Relaxed structures from a DFT study of Ga on Ge's site at the coherent twin boundary on (111) in Ge (Fd-3m)

They can include metastable forms, forms that only their symmetry keeps from distorting, and reference structures, such as a clean host or a free molecule. Many lattices were held, and may come from another functional. Learned potentials proposed many of the starting structures, and made any amorphous part.

A periodic cell with the fault and a point defect at one site (1 Ga and 239 Ge atoms, charge -1), relaxed in r2SCAN:
240
Lattice="12.0491 -6.9566 0 0 13.9131 0 0 0 32.8123" pbc="T T T"
Ge 10.044 -3.487 0.001
Ge 0.002 0.002 0.018
Ge 4.008 0.005 0
Ge 2.008 3.469 0.001
Ge 10.051 3.485 0.001
Ge 8.044 6.962 0
Ge 2.001 10.442 0.001
Ga 0.001 0.001 2.447
Ge 6.032 -3.481 2.455
Ge 10.06 -3.473 2.464
Ge 4.012 -0.018 2.463
Ge 8.033 0.001 2.453
Ge 1.991 3.484 2.464
Ge 6.02 3.476 2.455
Ge 10.028 3.493 2.464
Ge 8.039 6.939 2.464
Ge 0.001 6.965 2.455
Ge 4.017 6.957 2.453
Ge 2.022 10.45 2.464
Ge 8.044 -4.642 3.257
Ge 6.032 -1.159 3.26
Ge 10.04 -1.153 3.26
Ge 1.985 -1.143 3.254
Ge 0.002 2.292 3.254
Ge 4.008 2.314 3.257
Ge 8.031 2.316 3.26
Ge 2.012 5.804 3.26
Ge 6.021 5.798 3.26
Ge 10.068 5.813 3.254
Ge 0.001 9.289 3.257
Ge 4.021 9.272 3.26
Ge 8.038 -4.641 5.715
Ge 2.021 -1.166 5.704
Ge 6.025 -1.163 5.718
Ge 10.043 -1.157 5.718
Ge 0 2.334 5.703
Ge 4.011 2.316 5.715
Ge 8.03 2.32 5.718
Ge 2.006 5.8 5.719
Ge 6.024 5.794 5.718
Ge 10.028 5.79 5.703
Ge 0 9.282 5.716
Ge 4.019 9.277 5.718
Ge 10.05 -5.801 6.53
Ge 4.018 -2.319 6.548
Ge 8.036 -2.32 6.537
Ge 2.001 1.156 6.53
Ge 6.023 1.158 6.537
Ge 10.042 1.163 6.537
Ge 0.001 4.64 6.548
Ge 4.015 4.637 6.537
Ge 8.033 4.638 6.548
Ge 2.009 8.12 6.537
Ge 6.027 8.115 6.537
Ge 0.001 11.605 6.531
Ge 10.042 -5.797 9.01
Ge 4.021 -2.321 9.024
Ge 8.034 -2.319 9.017
Ge 2.009 1.16 9.01
Ge 6.024 1.159 9.017
Ge 10.041 1.161 9.017
Ge 0.001 4.643 9.024
Ge 4.016 4.638 9.017
Ge 8.029 4.635 9.024
Ge 2.009 8.117 9.017
Ge 6.026 8.115 9.017
Ge 0.001 11.595 9.011
Ge 8.034 -4.639 9.839
Ge 2.008 -1.159 9.837
Ge 6.026 -1.16 9.843
Ge 10.039 -1.158 9.844
Ge 0 2.319 9.837
Ge 4.014 2.317 9.839
Ge 8.031 2.317 9.844
Ge 2.009 5.799 9.844
Ge 6.022 5.797 9.844
Ge 10.04 5.797 9.837
Ge -0.001 9.278 9.839
Ge 4.017 9.273 9.844
Ge 8.033 -4.638 12.295
Ge 2.008 -1.159 12.293
Ge 6.026 -1.159 12.298
Ge 10.04 -1.159 12.299
Ge 0 2.318 12.293
Ge 4.017 2.318 12.295
Ge 8.033 2.317 12.298
Ge 2.01 5.798 12.298
Ge 6.023 5.798 12.298
Ge 10.041 5.797 12.293
Ge 0 9.275 12.295
Ge 4.016 9.274 12.299
Ge 6.024 -3.479 13.116
Ge 10.041 -3.48 13.115
Ge 0 -0.001 13.114
Ge 4.015 -0.001 13.115
Ge 8.032 -0.001 13.12
Ge 2.007 3.477 13.115
Ge 6.024 3.477 13.116
Ge 10.041 3.478 13.115
Ge 0 6.956 13.116
Ge 4.016 6.956 13.12
Ge 8.033 6.956 13.115
Ge 2.007 10.435 13.115
Ge 6.025 -3.479 15.574
Ge 10.041 -3.479 15.574
Ge 0 0 15.573
Ge 4.016 -0.001 15.574
Ge 8.033 -0.001 15.577
Ge 2.008 3.478 15.573
Ge 6.024 3.478 15.574
Ge 10.041 3.478 15.574
Ge 0 6.956 15.574
Ge 4.016 6.956 15.577
Ge 8.033 6.956 15.574
Ge 2.008 10.435 15.574
Ge 10.04 -5.798 16.394
Ge 4.016 -2.32 16.394
Ge 8.032 -2.32 16.395
Ge 2.007 1.158 16.394
Ge 6.023 1.159 16.395
Ge 10.041 1.159 16.395
Ge -0.001 4.637 16.394
Ge 4.015 4.636 16.395
Ge 8.032 4.637 16.394
Ge 2.007 8.116 16.395
Ge 6.024 8.115 16.395
Ge -0.001 11.594 16.394
Ge 10.041 -5.797 18.853
Ge 4.016 -2.319 18.853
Ge 8.033 -2.32 18.853
Ge 2.008 1.159 18.853
Ge 6.024 1.159 18.853
Ge 10.041 1.16 18.853
Ge 0 4.637 18.853
Ge 4.016 4.637 18.853
Ge 8.033 4.637 18.853
Ge 2.008 8.116 18.853
Ge 6.025 8.116 18.853
Ge 0 11.594 18.853
Ge 8.032 -4.639 19.674
Ge 2.007 -1.16 19.673
Ge 6.024 -1.16 19.672
Ge 10.04 -1.16 19.672
Ge -0.001 2.318 19.673
Ge 4.015 2.318 19.674
Ge 8.032 2.318 19.672
Ge 2.008 5.797 19.672
Ge 6.024 5.797 19.672
Ge 10.04 5.797 19.673
Ge -0.001 9.275 19.674
Ge 4.016 9.274 19.672
Ge 8.034 -4.637 22.13
Ge 2.009 -1.159 22.129
Ge 6.026 -1.158 22.128
Ge 10.041 -1.159 22.128
Ge 0.001 2.319 22.129
Ge 4.017 2.319 22.13
Ge 8.034 2.319 22.128
Ge 2.01 5.798 22.128
Ge 6.025 5.798 22.128
Ge 10.042 5.798 22.129
Ge 0.001 9.276 22.129
Ge 4.017 9.276 22.128
Ge 6.023 -3.478 22.951
Ge 10.041 -3.478 22.953
Ge 0 0 22.954
Ge 4.017 0 22.953
Ge 8.033 0 22.954
Ge 2.008 3.479 22.953
Ge 6.026 3.479 22.951
Ge 10.041 3.478 22.953
Ge 0 6.955 22.951
Ge 4.016 6.957 22.954
Ge 8.032 6.956 22.953
Ge 2.009 10.435 22.953
Ge 6.022 -3.477 25.43
Ge 10.041 -3.478 25.432
Ge 0 0 25.434
Ge 4.017 0 25.432
Ge 8.033 0 25.434
Ge 2.009 3.479 25.432
Ge 6.027 3.48 25.43
Ge 10.041 3.478 25.432
Ge 0 6.954 25.429
Ge 4.017 6.957 25.434
Ge 8.033 6.957 25.432
Ge 2.008 10.435 25.432
Ge 8.031 -4.635 26.251
Ge 2.01 -1.159 26.257
Ge 6.025 -1.159 26.257
Ge 10.042 -1.159 26.257
Ge 0.001 2.32 26.257
Ge 4.021 2.322 26.251
Ge 8.034 2.32 26.257
Ge 2.009 5.798 26.257
Ge 6.026 5.798 26.258
Ge 10.041 5.798 26.257
Ge 0.001 9.272 26.251
Ge 4.017 9.276 26.257
Ge 8.03 -4.636 28.705
Ge 2.007 -1.158 28.713
Ge 6.024 -1.159 28.715
Ge 10.041 -1.16 28.714
Ge 0.001 2.317 28.713
Ge 4.02 2.321 28.705
Ge 8.034 2.32 28.715
Ge 2.008 5.797 28.715
Ge 6.026 5.798 28.715
Ge 10.043 5.799 28.713
Ge 0 9.273 28.705
Ge 4.016 9.276 28.715
Ge 10.035 -5.792 29.527
Ge 4.016 -2.317 29.535
Ge 8.033 -2.319 29.533
Ge 2.017 1.164 29.527
Ge 6.025 1.161 29.532
Ge 10.043 1.16 29.533
Ge 0.001 4.637 29.535
Ge 4.018 4.637 29.533
Ge 8.036 4.639 29.535
Ge 2.008 8.117 29.533
Ge 6.026 8.118 29.532
Ge 0.001 11.587 29.527
Ge 10.058 -5.806 31.98
Ge 4.013 -2.316 31.995
Ge 8.038 -2.322 31.993
Ge 1.992 1.151 31.98
Ge 6.02 1.157 31.993
Ge 10.042 1.166 31.993
Ge 0.001 4.634 31.995
Ge 4.012 4.635 31.993
Ge 8.038 4.641 31.995
Ge 2.008 8.123 31.993
Ge 6.03 8.114 31.993
Ge 0.001 11.615 31.98
Ge 6.025 -3.477 32.807
Ge 8.034 0.001 32.805
Ge 6.027 3.48 32.807
Ge 0.001 6.957 32.807
Ge 4.017 6.958 32.805

A periodic cell with the fault and a point defect at one site (1 Ga and 239 Ge atoms, charge -1), relaxed in r2SCAN:
240
Lattice="12.0491 -6.9566 0 0 13.9131 0 0 0 32.8123" pbc="T T T"
Ge 6.026 -3.479 2.444
Ge 10.05 -3.484 2.439
Ge 0.001 0 2.417
Ge 4.008 -0.004 2.438
Ge 8.033 0 2.446
Ge 2.001 3.473 2.439
Ge 6.024 3.478 2.444
Ge 10.043 3.489 2.439
Ge 0.001 6.958 2.444
Ge 4.017 6.957 2.446
Ge 8.043 6.952 2.438
Ge 2.008 10.445 2.439
Ge 8.038 -4.639 3.256
Ge 6.021 -1.157 3.258
Ge 10.043 -1.165 3.258
Ge 1.992 -1.149 3.269
Ge 0.002 2.299 3.269
Ge 4.014 2.317 3.256
Ge 8.039 2.323 3.258
Ge 2.009 5.792 3.258
Ge 6.031 5.8 3.258
Ge 10.06 5.808 3.269
Ge 0.001 9.28 3.256
Ge 4.013 9.279 3.258
Ge 8.034 -4.639 5.714
Ge 2.015 -1.164 5.72
Ge 6.024 -1.161 5.716
Ge 10.042 -1.159 5.716
Ge 0 2.327 5.72
Ge 4.014 2.317 5.714
Ge 8.031 2.319 5.716
Ge 2.007 5.797 5.716
Ge 6.025 5.795 5.716
Ge 10.034 5.793 5.72
Ge 0 9.277 5.714
Ge 4.017 9.276 5.715
Ge 10.044 -5.798 6.539
Ge 4.02 -2.32 6.546
Ge 8.035 -2.319 6.537
Ge 2.007 1.158 6.539
Ge 6.024 1.159 6.537
Ge 10.042 1.161 6.537
Ge 0.001 4.641 6.546
Ge 4.016 4.637 6.537
Ge 8.031 4.636 6.546
Ge 2.009 8.117 6.537
Ge 6.026 8.115 6.537
Ge 0.001 11.597 6.539
Ge 10.041 -5.797 9.018
Ge 4.02 -2.321 9.023
Ge 8.034 -2.319 9.018
Ge 2.009 1.16 9.017
Ge 6.025 1.159 9.018
Ge 10.041 1.16 9.018
Ge 0 4.641 9.023
Ge 4.016 4.638 9.017
Ge 8.03 4.636 9.023
Ge 2.009 8.116 9.018
Ge 6.025 8.115 9.017
Ge 0 11.593 9.018
Ge 8.032 -4.638 9.842
Ge 2.008 -1.16 9.841
Ge 6.026 -1.16 9.844
Ge 10.039 -1.159 9.844
Ge 0 2.319 9.841
Ge 4.016 2.318 9.842
Ge 8.032 2.317 9.844
Ge 2.009 5.798 9.844
Ge 6.022 5.797 9.844
Ge 10.04 5.796 9.841
Ge 0 9.275 9.842
Ge 4.016 9.273 9.844
Ge 8.033 -4.637 12.298
Ge 2.008 -1.159 12.297
Ge 6.026 -1.159 12.299
Ge 10.04 -1.159 12.299
Ge 0 2.319 12.297
Ge 4.017 2.319 12.298
Ge 8.033 2.318 12.299
Ge 2.009 5.798 12.299
Ge 6.024 5.798 12.299
Ge 10.041 5.797 12.297
Ge 0 9.275 12.298
Ge 4.017 9.274 12.299
Ge 6.024 -3.479 13.118
Ge 10.041 -3.479 13.117
Ge 0 0 13.117
Ge 4.016 0 13.117
Ge 8.032 0 13.121
Ge 2.008 3.478 13.117
Ge 6.024 3.478 13.118
Ge 10.041 3.478 13.117
Ge 0 6.956 13.118
Ge 4.016 6.956 13.121
Ge 8.032 6.956 13.117
Ge 2.008 10.435 13.117
Ge 6.024 -3.478 15.576
Ge 10.041 -3.478 15.576
Ge 0 0 15.576
Ge 4.016 0 15.576
Ge 8.033 0 15.578
Ge 2.008 3.478 15.576
Ge 6.025 3.478 15.576
Ge 10.041 3.478 15.576
Ge 0 6.956 15.576
Ge 4.016 6.957 15.578
Ge 8.033 6.957 15.576
Ge 2.008 10.435 15.576
Ge 10.04 -5.798 16.397
Ge 4.015 -2.319 16.397
Ge 8.032 -2.32 16.397
Ge 2.007 1.159 16.397
Ge 6.023 1.159 16.397
Ge 10.04 1.159 16.397
Ge -0.001 4.637 16.397
Ge 4.015 4.637 16.397
Ge 8.032 4.637 16.397
Ge 2.007 8.116 16.397
Ge 6.024 8.116 16.397
Ge -0.001 11.594 16.397
Ge 10.041 -5.797 18.855
Ge 4.016 -2.319 18.856
Ge 8.032 -2.319 18.855
Ge 2.008 1.16 18.855
Ge 6.024 1.16 18.855
Ge 10.041 1.16 18.855
Ge 0 4.638 18.855
Ge 4.016 4.637 18.855
Ge 8.033 4.638 18.856
Ge 2.007 8.116 18.855
Ge 6.025 8.116 18.855
Ge 0 11.594 18.855
Ge 8.032 -4.638 19.676
Ge 2.007 -1.16 19.675
Ge 6.024 -1.159 19.674
Ge 10.039 -1.16 19.674
Ge -0.001 2.318 19.675
Ge 4.015 2.318 19.676
Ge 8.032 2.318 19.674
Ge 2.008 5.797 19.674
Ge 6.023 5.797 19.674
Ge 10.04 5.797 19.675
Ge -0.001 9.275 19.676
Ge 4.015 9.275 19.674
Ge 8.033 -4.637 22.132
Ge 2.008 -1.158 22.131
Ge 6.025 -1.158 22.13
Ge 10.041 -1.16 22.13
Ge 0.001 2.319 22.131
Ge 4.017 2.319 22.132
Ge 8.034 2.319 22.13
Ge 2.01 5.797 22.13
Ge 6.025 5.799 22.13
Ge 10.042 5.798 22.131
Ge 0.001 9.276 22.132
Ge 4.016 9.276 22.13
Ge 6.022 -3.477 22.952
Ge 10.041 -3.478 22.956
Ge 0 0 22.958
Ge 4.016 0 22.955
Ge 8.032 0 22.955
Ge 2.007 3.478 22.955
Ge 6.026 3.479 22.952
Ge 10.04 3.479 22.955
Ge 0 6.955 22.952
Ge 4.016 6.957 22.955
Ge 8.033 6.956 22.956
Ge 2.008 10.435 22.955
Ge 6.021 -3.476 25.43
Ge 10.042 -3.48 25.435
Ge 0 0 25.438
Ge 4.015 0 25.435
Ge 8.033 0 25.435
Ge 2.008 3.477 25.435
Ge 6.028 3.48 25.43
Ge 10.042 3.48 25.435
Ge 0 6.953 25.43
Ge 4.016 6.957 25.435
Ge 8.035 6.957 25.435
Ge 2.007 10.436 25.435
Ge 8.029 -4.634 26.251
Ge 2.009 -1.158 26.265
Ge 6.024 -1.158 26.258
Ge 10.042 -1.16 26.258
Ge 0.001 2.319 26.265
Ge 4.022 2.322 26.251
Ge 8.035 2.32 26.258
Ge 2.009 5.796 26.258
Ge 6.027 5.798 26.258
Ge 10.043 5.798 26.265
Ge 0.001 9.27 26.251
Ge 4.016 9.277 26.258
Ge 8.032 -4.637 28.704
Ge 2 -1.155 28.722
Ge 6.022 -1.159 28.715
Ge 10.041 -1.162 28.715
Ge 0 2.309 28.722
Ge 4.017 2.319 28.704
Ge 8.035 2.32 28.715
Ge 2.008 5.795 28.715
Ge 6.027 5.798 28.715
Ge 10.049 5.802 28.722
Ge 0 9.275 28.704
Ge 4.014 9.277 28.715
Ge 10.029 -5.789 29.544
Ge 4.012 -2.315 29.533
Ge 8.031 -2.32 29.53
Ge 2.022 1.167 29.544
Ge 6.026 1.163 29.53
Ge 10.044 1.158 29.529
Ge 0.001 4.632 29.533
Ge 4.02 4.636 29.53
Ge 8.039 4.641 29.533
Ge 2.006 8.115 29.53
Ge 6.025 8.119 29.529
Ge 0 11.58 29.544
Ge 10.065 -5.811 31.995
Ge 4.007 -2.313 31.994
Ge 8.03 -2.314 31.991
Ge 1.986 1.146 31.996
Ge 6.031 1.16 31.99
Ge 10.039 1.154 31.99
Ge 0 4.626 31.994
Ge 4.02 4.642 31.99
Ge 8.043 4.644 31.994
Ge 2.011 8.111 31.991
Ge 6.019 8.116 31.99
Ge 0 11.622 31.996
Ge 6.02 -3.475 32.796
Ge 10.029 -3.492 32.787
Ga 0.001 0.001 32.798
Ge 4.013 0.019 32.788
Ge 8.034 0 32.798
Ge 2.023 3.465 32.788
Ge 6.032 3.482 32.796
Ge 10.061 3.474 32.788
Ge 0.001 6.95 32.796
Ge 4.017 6.957 32.798
Ge 8.039 6.975 32.787
Ge 1.991 10.431 32.787
